Relaxed surfaces of Ni2CuGa (I4/mmm)

Miller indices refer to the conventional cell with roughly a = 3.7 Å, c = 6.5 Å. A slab's termination, or an adsorbate's site, needn't be the most stable one. Unless it was free, the lattice is the bulk crystal's, which may come from another functional.

A (112) slab (5 Cu, 5 Ga and 10 Ni atoms), relaxed in r2SCAN:
20
Lattice="4.1906 0 0 0 5.2711 0 0 0 22.3363" pbc="T T F"
Ga 1.669 0 6.987
Cu 1.68 2.636 7.014
Ni 3.771 1.314 7.164
Ni 3.771 3.957 7.164
Cu 0.007 0 9.15
Ni 2.092 1.317 9.099
Ga 0.017 2.636 9.139
Ni 2.092 3.954 9.099
Ga 2.533 0 11.168
Ni 0.438 1.321 11.168
Cu 2.533 2.636 11.168
Ni 0.438 3.95 11.168
Cu 0.869 0 13.187
Ni 2.974 1.317 13.237
Ga 0.859 2.636 13.198
Ni 2.974 3.954 13.237
Ni 1.295 1.314 15.172
Ni 1.295 3.957 15.172
Ga 3.397 0 15.349
Cu 3.386 2.636 15.322

A (112) slab with C added as an adsorbate (1 C, 10 Cu, 10 Ga and 20 Ni atoms), relaxed in r2SCAN with the first 24 atoms held:
41
Lattice="4.1906 5.2711 0 -4.1906 5.2711 0 0 0 22.3363" pbc="T T F"
Ga -2.522 5.271 5.737
Ga 1.669 5.271 5.737
Cu 1.68 2.636 5.764
Cu 1.68 7.907 5.764
Ni -0.42 1.314 5.914
Ni -0.42 3.957 5.914
Ni -0.42 6.585 5.914
Ni -0.42 9.228 5.914
Ni -2.099 3.954 7.849
Ni 2.092 3.954 7.849
Ni -2.099 6.588 7.849
Ni 2.092 6.588 7.849
Ga 0.017 2.636 7.889
Cu -4.184 5.271 7.9
Cu 0.007 5.271 7.9
Ga 0.017 7.907 7.889
Ni 0.438 1.321 9.918
Cu -1.658 2.636 9.918
Ni 0.438 3.95 9.918
Ga -1.658 5.271 9.918
Ga 2.533 5.271 9.918
Ni 0.438 6.592 9.918
Cu -1.658 7.907 9.918
Ni 0.438 9.221 9.918
Ga 0.86 2.636 11.922
Cu -3.3 5.287 11.935
Cu 0.891 5.255 11.935
Ni 3.017 3.931 12.007
Ni -1.213 3.951 11.993
Ni -1.174 6.611 12.007
Ni 2.978 6.591 11.993
Ga 0.899 7.907 11.958
Ni 1.382 3.855 13.899
Ni -2.809 6.688 13.899
Ni -2.794 4.203 14.038
Ni 1.396 6.339 14.038
Ga -0.696 5.261 14.078
Ga 3.494 5.281 14.078
Cu -0.847 2.636 14.219
Cu -0.591 7.907 14.196
C 1.376 7.907 14.757

A (112) slab with CH3 added as an adsorbate (1 C, 10 Cu, 10 Ga, 3 H and 20 Ni atoms), relaxed in r2SCAN with the first 24 atoms held:
44
Lattice="4.1906 5.2711 0 -4.1906 5.2711 0 0 0 22.3363" pbc="T T F"
Ga -2.522 5.271 5.737
Ga 1.669 5.271 5.737
Cu 1.68 2.636 5.764
Cu 1.68 7.907 5.764
Ni -0.42 1.314 5.914
Ni -0.42 3.957 5.914
Ni -0.42 6.585 5.914
Ni -0.42 9.228 5.914
Ni -2.099 3.954 7.849
Ni 2.092 3.954 7.849
Ni -2.099 6.588 7.849
Ni 2.092 6.588 7.849
Ga 0.017 2.636 7.889
Cu -4.184 5.271 7.9
Cu 0.007 5.271 7.9
Ga 0.017 7.907 7.889
Ni 0.438 1.321 9.918
Cu -1.658 2.636 9.918
Ni 0.438 3.95 9.918
Ga -1.658 5.271 9.918
Ga 2.533 5.271 9.918
Ni 0.438 6.592 9.918
Cu -1.658 7.907 9.918
Ni 0.438 9.221 9.918
Ga 0.863 7.907 11.936
Ga 0.878 2.635 11.979
Ni -1.216 3.938 11.98
Ni 2.98 3.956 11.97
Cu 0.878 5.237 11.96
Cu -3.312 5.305 11.96
Ni -1.211 6.586 11.97
Ni 2.975 6.604 11.98
Ni -2.873 3.959 13.908
Ni 1.317 6.583 13.908
Ni 1.309 3.925 14.034
Ga 3.403 5.249 14.036
Ga -0.788 5.293 14.036
Ni -2.882 6.617 14.035
Cu -0.743 7.906 14.026
Cu -0.794 2.635 14.111
C 0.79 2.635 15.638
H 1.349 1.757 16.019
H 1.345 3.519 16.015
H -0.169 2.635 16.176

A (112) slab with CH3 added as an adsorbate (1 C, 10 Cu, 10 Ga, 3 H and 20 Ni atoms), relaxed in r2SCAN with the first 24 atoms held:
44
Lattice="4.1906 5.2711 0 -4.1906 5.2711 0 0 0 22.3363" pbc="T T F"
Ga -2.522 5.271 5.737
Ga 1.669 5.271 5.737
Cu 1.68 2.636 5.764
Cu 1.68 7.907 5.764
Ni -0.42 1.314 5.914
Ni -0.42 3.957 5.914
Ni -0.42 6.585 5.914
Ni -0.42 9.228 5.914
Ni -2.099 3.954 7.849
Ni 2.092 3.954 7.849
Ni -2.099 6.588 7.849
Ni 2.092 6.588 7.849
Ga 0.017 2.636 7.889
Cu -4.184 5.271 7.9
Cu 0.007 5.271 7.9
Ga 0.017 7.907 7.889
Ni 0.438 1.321 9.918
Cu -1.658 2.636 9.918
Ni 0.438 3.95 9.918
Ga -1.658 5.271 9.918
Ga 2.533 5.271 9.918
Ni 0.438 6.592 9.918
Cu -1.658 7.907 9.918
Ni 0.438 9.221 9.918
Ga 0.86 7.907 11.95
Ga 0.884 2.636 11.976
Ni -1.213 3.948 11.963
Ni 2.993 3.952 11.982
Cu 0.881 5.229 11.959
Cu -3.31 5.313 11.959
Ni -1.198 6.59 11.982
Ni 2.978 6.594 11.963
Ni -2.942 3.974 13.909
Ni 1.249 6.569 13.909
Cu -0.898 2.636 14.028
Ni 1.254 3.924 14.036
Ga -0.834 5.261 14.045
Ga 3.357 5.281 14.045
Ni -2.937 6.618 14.036
Cu -0.821 7.907 14.109
C 1.659 2.636 15.663
H 1.125 1.761 16.076
H 1.125 3.51 16.076
H -1.536 7.907 16.131
